Relaxed surfaces of Y3CaInMgSe8 (Pmn21)

Miller indices refer to the conventional cell with roughly a = 8.3 Å, b = 14.3 Å, c = 6.8 Å. A slab's termination, or an adsorbate's site, needn't be the most stable one. Unless it was free, the lattice is the bulk crystal's, which may come from another functional.

A (111) slab (6 Ca, 6 In, 6 Mg, 48 Se and 18 Y atoms), relaxed in r2SCAN+rVV10 with the first 41 atoms held:
84
Lattice="10.696 0 0 4.3415 15.1501 0 0 0 30.9978" pbc="T T F"
Se 2.218 7.468 12.302
Se 11.233 11.293 12.388
Se 5.252 0.149 12.582
Mg 5.965 2.625 12.577
Se 3.649 3.768 12.636
Y 2.632 1.082 12.918
Y 4.747 8.612 12.851
Se 5.885 13.603 13.242
Se 10.627 2.115 13.273
In 14.256 14.718 13.251
Se 8.997 5.829 13.398
Se 7.289 9.727 13.494
Mg 11.313 6.736 14.096
Se 3.757 10.37 14.885
Se 6.736 2.884 15.029
Se 5.279 6.67 14.957
Se 12.637 14.074 15.101
Y 5.753 0.188 15.337
Ca 11.684 11.257 15.289
Y 9.47 3.719 15.358
Y 7.98 7.686 15.358
Y 4.122 4.095 15.497
Ca 6.336 11.744 15.469
Se 3.225 1.415 15.664
Se 10.6 8.613 15.71
Se 9.105 12.681 15.739
Se 12.084 4.944 15.791
In 4.566 8.619 16.597
Se 8.573 5.647 17.228
Se 6.891 9.472 17.315
Mg 1.624 0.804 17.503
Se 5.252 13.478 17.509
Se 10.004 1.947 17.563
Y 11.101 6.791 17.778
Y 13.328 14.412 17.844
Se 6.286 0.294 18.2
Se 12.239 11.782 18.169
In 9.914 12.897 18.178
Se 4.656 4.008 18.324
Se 2.947 7.906 18.421
Mg 6.972 4.915 19.023
Se 9.531 2.023 7.618
Se 8.004 5.676 7.783
Mg 10.158 4.433 7.858
Y 6.996 3.094 8.171
Se 4.198 3.913 8.244
Se 6.038 0.351 8.294
Se 2.6 7.594 8.489
In 3.971 1.517 9.008
Mg 4.788 8.446 9.286
Se 8.178 12.295 9.91
Se 9.558 8.555 9.952
Se 1.904 0.669 10.129
Se 11.123 4.657 10.177
Y 10.062 1.975 10.37
Y 3.14 5.532 10.368
Y 12.179 9.302 10.487
Ca 5.503 12.976 10.525
Y 8.536 6.032 10.574
Ca 10.644 13.615 10.605
Se 4.143 10.44 10.673
Se 7.608 3.289 10.826
Se 13.523 14.424 10.768
Se 5.752 6.762 10.889
In 8.861 10.49 11.573
Se 11.663 4.82 19.865
Se 10.135 8.537 19.874
Se 2.431 1.022 19.995
Ca 7.349 9.648 20.146
Y 5.049 2.066 20.155
Y 10.523 2.194 20.23
Se 8.43 12.38 20.182
Y 5.74 13.338 20.189
Ca 12.932 9.879 20.391
Y 3.59 5.878 20.488
Se 7.788 3.021 20.594
Se 6.315 6.856 20.58
Se 14.004 14.765 20.591
Se 4.883 10.882 20.896
In 10.829 6.724 21.633
Se 4.483 3.805 22.249
Se 2.465 7.64 22.294
Y 7.032 4.967 22.38
Se 9.405 5.688 23.456

A (100) slab (4 Ca, 4 In, 4 Mg, 32 Se and 12 Y atoms), relaxed in r2SCAN+rVV10:
56
Lattice="6.8144 0 0 0 14.2105 0 0 0 31.8448" pbc="T T F"
Se 5.947 12.039 7.559
Se 1.983 8.54 7.835
Y 3.697 10.688 8.174
Mg 0.359 10.222 8.977
Se 5.452 2.358 9.338
Se 1.899 4.679 9.631
Ca 6.62 13.864 9.734
Se 2.062 12.019 9.896
Y 3.056 7.222 10.073
Se 5.005 9.287 10.131
In 3.266 2.673 10.47
Y 6.781 3.703 11.483
Se 1.561 1.254 11.684
Se 5.146 6.064 11.772
Se 1.555 8.522 11.906
Y 3.344 10.668 12.013
Se 5.058 12.977 11.983
Se 5.007 2.643 13.506
Se 1.398 4.87 13.698
Mg 3.913 4.978 13.748
Ca 3.369 0.284 13.866
Y 6.786 7.32 13.876
In 6.158 11.898 14.048
Se 4.978 9.554 14.125
Se 1.876 11.953 14.069
Y 6.674 3.535 15.635
Se 1.483 1.188 15.849
Se 5.102 5.946 15.809
Se 1.694 8.264 16.035
Se 4.89 13.022 15.996
Y 3.267 10.676 16.209
Se 1.571 4.657 17.72
In 2.75 2.312 17.796
Se 5.284 2.258 17.776
Y 3.379 6.891 17.969
Ca 6.776 13.926 17.979
Mg 0.506 9.233 18.097
Se 4.805 9.341 18.147
Se 1.599 11.567 18.339
Y 6.752 3.542 19.832
Se 1.651 1.233 19.862
Se 4.962 5.688 19.939
Se 1.739 8.147 20.073
Se 4.968 12.956 20.161
Y 3.373 10.508 20.361
In 6.673 11.537 21.375
Se 1.598 4.923 21.713
Y 6.463 6.988 21.772
Se 5.469 2.192 21.949
Ca 3.213 0.347 22.111
Se 5.306 9.532 22.214
Se 2.045 11.852 22.507
Mg 3.767 3.988 22.868
Y 0.29 3.523 23.67
Se 5.39 5.67 24.01
Se 2.54 2.172 24.286

A (021) slab (6 Ca, 6 In, 6 Mg, 48 Se and 18 Y atoms), relaxed in r2SCAN+rVV10 with the first 35 atoms held:
84
Lattice="8.2443 0 0 0 19.6897 0 0 0 30.0146" pbc="T T F"
Y 2.097 7.678 11.95
Y 6.147 7.678 11.95
Y 0 2.847 12.191
Se 4.122 5.714 12.171
Se 0 5.712 12.423
Se 4.122 15.302 12.528
Se 0 15.647 12.568
Mg 0 18.096 13.366
Mg 4.122 3.928 13.941
Se 2.089 12.384 14.002
Se 6.155 12.384 14.002
Se 2.12 2.3 14.059
Se 6.124 2.3 14.059
Y 4.122 0.2 14.373
Y 2.025 15.212 14.454
Y 6.22 15.212 14.454
Ca 0 10.423 14.642
Se 2.033 8.248 14.756
Se 6.211 8.248 14.756
In 0 6.667 14.889
Se 2.002 18.046 14.998
Se 6.242 18.046 14.998
In 4.122 12.318 15.587
Se 4.122 4.828 16.355
Se 4.122 14.822 16.439
Se 0 15.073 16.426
Se 0 4.882 16.698
Ca 4.122 7.691 16.742
Y 2.097 2.961 16.868
Y 6.147 2.961 16.868
Se 4.122 0.998 17.09
Y 0 17.82 17.109
Se 0 0.995 17.341
Se 4.122 10.585 17.446
Se 0 10.93 17.486
Se 0 0.617 7.646
Mg 0 2.916 8.607
Se 2.082 17.104 8.985
Se 6.162 17.104 8.985
Se 2.129 6.902 9.134
Se 6.115 6.902 9.134
Mg 4.122 8.405 9.176
Y 1.917 0.065 9.624
Y 6.328 0.065 9.624
Y 4.122 5.032 9.589
Se 2.038 12.998 9.741
Se 6.207 12.998 9.741
Ca 0 15.14 9.744
Se 2.065 2.967 10.027
Se 6.18 2.967 10.027
In 0 11.776 10.447
In 4.122 16.901 10.525
Se 4.122 9.559 11.413
Se 4.122 19.492 11.432
Se 0 0.1 11.566
Se 0 9.575 11.725
Ca 4.122 12.468 11.734
Mg 0 13.293 18.125
Se 2.105 7.634 18.941
Se 6.14 7.634 18.941
Se 2.153 17.419 18.922
Se 6.091 17.419 18.922
Mg 4.122 19.104 19.034
Y 4.122 15.282 19.302
Ca 0 5.782 19.492
Y 2.029 10.427 19.489
Y 6.215 10.427 19.489
Se 1.937 3.486 19.671
Se 6.307 3.486 19.671
Se 2.043 13.426 19.719
Se 6.201 13.426 19.719
In 0 1.773 19.874
In 4.122 7.509 20.688
Se 4.122 10.076 21.333
Ca 4.122 3.204 21.444
Se 4.122 0.152 21.514
Se 0 10.732 21.472
Y 0 13.457 21.516
Y 2.042 17.819 21.642
Y 6.202 17.819 21.642
Se 0 0.14 21.827
Se 4.122 16.016 22.018
Se 4.122 5.764 22.467
Se 0 16.099 22.552
